Relaxed surfaces of Ag4In4Cd7LiISe15 (P1)

Miller indices refer to the conventional cell with roughly a = 8.6 Å, b = 8.6 Å, c = 12.0 Å, alpha = 90.0°, beta = 90.1°, gamma = 90.0°. A slab's termination, or an adsorbate's site, needn't be the most stable one. Unless it was free, the lattice is the bulk crystal's, which may come from another functional.

A (010) slab (8 Ag, 14 Cd, 2 I, 8 In, 2 Li and 30 Se atoms), relaxed in r2SCAN with the first 31 atoms held:
64
Lattice="8.7164 0 0 0.0556 12.0559 0 0 0 29.7009" pbc="T T F"
Se 2.082 1.568 11.487
In 4.411 5.968 11.541
Ag 8.705 5.953 11.472
Ag 4.213 0.054 11.57
In 8.712 0.077 11.575
Se 6.507 1.445 11.562
Se 2.229 7.456 11.569
Se 6.536 7.488 11.568
Cd 2.271 9.236 13.503
Cd 6.515 2.965 13.728
Se 4.345 4.516 13.71
Se 8.715 4.494 13.723
Cd 6.625 9.04 13.702
Se 0.05 10.609 13.717
Cd 2.187 2.891 13.754
Se 4.475 10.605 13.78
Ag 0.085 0.081 15.927
In 4.335 0.069 15.921
Se 6.527 1.478 15.937
In 8.471 5.76 15.947
I 2.176 7.482 15.928
Se 6.615 7.557 15.924
Se 2.251 1.554 16.008
Ag 4.714 5.735 16.009
Li 2.186 2.988 18.1
Cd 6.51 3.026 18.135
Se 0.055 4.407 18.071
Cd 6.627 9.039 18.15
Se 0.052 10.61 18.149
Se 4.478 10.606 18.067
Se 4.282 4.438 18.202
Se 2.247 1.655 6.993
Se 6.758 7.78 7.009
Se 6.535 1.595 7.086
I 2.259 7.462 7.123
In 4.33 0.529 7.704
Ag 0.094 0.549 7.774
In 8.537 6.289 7.932
Ag 5.103 6.196 7.997
Li 2.202 2.86 9.227
Cd 6.516 2.948 9.355
Se 0.104 4.322 9.401
Cd 6.59 9.042 9.404
Se 4.444 10.579 9.35
Se 8.757 10.576 9.448
Se 4.276 4.392 9.497
Cd 2.251 9.186 9.583
Cd 2.265 9.24 18.366
Se 2.228 1.421 20.111
Se 6.635 7.427 20.235
In 0.032 0.095 20.323
Se 6.489 1.397 20.259
In 4.417 6.033 20.252
Se 2.189 7.433 20.265
Ag 0.035 5.644 20.445
Ag 4.34 11.796 20.609
Cd 2.115 3.378 21.803
Cd 6.71 3.447 21.882
Cd 6.466 9.452 21.893
Cd 2.361 9.45 21.95
Se 4.395 4.611 22.415
Se 0.051 10.631 22.429
Se 0.084 4.569 22.81
Se 4.427 10.576 22.909

A (010) slab (8 Ag, 14 Cd, 2 I, 8 In, 2 Li and 30 Se atoms), relaxed in r2SCAN with the first 32 atoms held:
64
Lattice="8.7164 0 0 0.0556 12.0559 0 0 0 30.0063" pbc="T T F"
In 4.335 0.069 11.649
Ag 0.085 0.081 11.655
Se 6.527 1.478 11.665
Se 2.251 1.554 11.736
Ag 4.714 5.735 11.737
In 8.471 5.76 11.676
I 2.176 7.482 11.657
Se 6.615 7.557 11.653
Li 2.186 2.988 13.828
Se 0.055 4.407 13.799
Se 4.478 10.606 13.795
Cd 6.51 3.026 13.864
Se 4.282 4.438 13.93
Cd 6.627 9.039 13.878
Se 0.052 10.61 13.877
Cd 2.275 9.24 14.086
Se 2.085 1.567 15.936
Ag 8.708 5.953 15.921
Ag 4.215 0.054 16.019
In 8.715 0.076 16.024
Se 6.51 1.445 16.012
In 4.414 5.968 15.99
Se 2.232 7.456 16.018
Se 6.539 7.488 16.017
Cd 2.273 9.236 17.952
Cd 2.19 2.89 18.203
Cd 6.518 2.964 18.178
Se 4.348 4.516 18.159
Se 8.718 4.494 18.172
Cd 6.628 9.04 18.151
Se 0.053 10.609 18.166
Se 4.477 10.605 18.229
Se 2.11 1.595 7.144
Se 6.563 1.582 7.109
Se 2.256 7.556 7.073
Se 6.503 7.606 7.101
In 8.689 0.447 7.844
In 4.395 6.426 7.84
Ag 4.334 0.487 7.866
Ag 8.728 6.509 7.851
Cd 2.293 9.205 9.086
Cd 6.509 2.89 9.406
Cd 6.632 8.945 9.359
Cd 2.168 2.867 9.468
Se 4.343 4.463 9.459
Se 8.696 4.456 9.466
Se 0.061 10.534 9.486
Se 4.489 10.544 9.546
Se 6.423 7.383 20.233
In 4.377 0.137 20.364
Se 2.177 1.456 20.401
Se 6.604 1.464 20.359
In 8.464 5.766 20.415
I 2.154 7.525 20.398
Ag 4.435 5.348 20.647
Ag 0.126 11.87 20.656
Cd 6.695 9.326 21.908
Li 2.243 3.282 22.185
Cd 6.322 3.447 22.174
Cd 2.086 9.916 22.179
Se 4.493 10.707 22.514
Se 8.703 4.497 22.555
Se 4.209 4.506 23.004
Se 8.555 10.674 22.988

A (100) slab (8 Ag, 14 Cd, 2 I, 8 In, 2 Li and 30 Se atoms), relaxed in r2SCAN with the first 31 atoms held:
64
Lattice="8.7208 0 0 0.0006 12.056 0 0 0 29.841" pbc="T T F"
Se 4.364 4.538 11.626
Cd 2.211 9 11.619
Cd 6.525 9.061 11.625
Se 0.013 10.548 11.643
Se 4.359 10.581 11.626
Cd 2.225 2.986 11.708
Cd 6.498 2.985 11.707
Se 0 4.468 11.703
In 0.024 6.256 13.568
Se 2.225 1.405 13.842
Se 6.514 1.406 13.842
Ag 4.269 6.062 13.803
Se 6.52 7.521 13.818
In 4.372 11.939 13.836
Se 2.147 7.608 13.874
Ag 0.003 11.934 13.925
Se 4.285 10.438 15.916
I 0.005 4.524 15.981
Se 4.366 4.549 16.036
Li 2.177 9.017 16.011
Cd 6.552 9.115 16.014
Cd 2.434 2.765 16.071
Cd 6.3 2.769 16.068
Se 0.085 10.451 16.083
Se 2.279 7.557 18.101
Ag 4.368 11.942 18.053
In 4.339 6.027 18.225
Se 6.509 7.479 18.165
In 8.719 11.927 18.174
Se 2.145 1.388 18.268
Se 6.578 1.39 18.266
Se 4.181 10.664 6.789
I 8.707 4.5 6.96
Se 4.369 4.709 7.299
Se 0.005 10.621 7.294
Li 2.243 9.412 7.614
Cd 6.321 9.717 7.661
Cd 2.335 3.286 7.996
Cd 6.373 3.252 8.007
Ag 4.309 11.577 9.149
Se 2.21 7.567 9.387
Se 6.527 7.577 9.395
In 0.007 11.953 9.435
In 4.353 6.169 9.546
Se 2.217 1.338 9.619
Se 6.49 1.312 9.634
Ag 0.023 6.186 9.688
Ag 0.086 6.252 18.527
Se 4.365 4.443 20.29
Se 0.014 10.465 20.323
Se 4.364 10.471 20.313
Se 0.004 4.415 20.416
Cd 2.197 8.901 20.394
Cd 6.543 8.944 20.424
Cd 2.197 2.904 20.495
Cd 6.531 2.906 20.494
In 4.369 0.343 21.978
Ag 0.009 0.435 21.979
In 0.006 6.438 21.995
Ag 4.359 6.462 21.955
Se 2.251 1.508 22.724
Se 6.488 1.509 22.722
Se 2.143 7.583 22.689
Se 6.582 7.575 22.686

A (-111) slab (8 Ag, 14 Cd, 2 I, 8 In, 2 Li and 30 Se atoms), relaxed in r2SCAN with the first 28 atoms held:
64
Lattice="12.332 0 0 6.124 13.5222 0 0 0 26.7644" pbc="T T F"
Cd 9.448 5.233 11.285
Cd 12.287 12.201 11.281
Cd 6.131 12.34 11.255
Cd 3.069 5.504 11.376
Se 10.662 0.69 12.019
Se 4.62 0.768 11.976
I 7.661 7.547 11.957
Se 13.829 7.543 11.962
Ag 12.227 2.695 12.625
Ag 15.295 9.637 12.696
Ag 9.513 9.892 12.716
Ag 6.221 2.745 12.784
Se 4.594 4.786 13.428
Se 7.626 11.596 13.38
Se 13.84 11.714 13.373
Se 10.801 4.814 13.476
Cd 3.049 0.146 14.034
Li 9.243 0.131 14.055
Cd 12.379 6.873 14.069
Cd 6.013 6.79 14.34
Se 1.512 2.192 14.706
Se 4.616 8.983 14.728
Se 7.809 2.1 14.765
Se 10.797 8.903 14.792
In 12.126 11.092 15.135
In 6.139 11.017 15.447
In 3.08 4.114 15.468
In 9.221 4.119 15.461
Se 7.281 8.905 7.626
Se 10.251 2.003 7.753
Se 13.64 8.983 7.798
Ag 9.001 7.269 8.247
Ag 12.089 0.482 8.307
Ag 15.323 7.286 8.402
Cd 11.792 3.62 8.931
Li 8.856 10.389 8.863
Se 10.955 6.105 9.241
Cd 14.931 10.811 9.165
Se 7.827 12.758 9.173
Se 13.642 13.036 9.162
Se 4.739 5.809 9.315
In 5.84 8.113 9.554
In 12.364 8.241 9.93
In 9.041 1.422 10.093
In 2.675 1.193 10.454
Se 13.853 3.448 10.516
Se 10.746 10.179 10.468
Se 7.63 3.5 10.585
Se 4.637 10.179 10.647
Se 13.807 6.075 16.122
Se 16.823 12.831 16.119
Se 10.606 12.915 16.126
Cd 5.774 1.683 16.245
Cd 11.738 1.647 16.299
Se 7.629 6.118 16.293
Cd 8.832 8.394 16.339
Cd 15.342 8.08 16.742
Se 10.714 3.667 17.438
I 13.659 10.367 17.433
Se 7.762 10.459 17.49
Se 4.38 3.384 17.559
Ag 5.392 5.757 17.764
Cd 5.945 9.022 18.405
Se 4.138 7.563 19.106
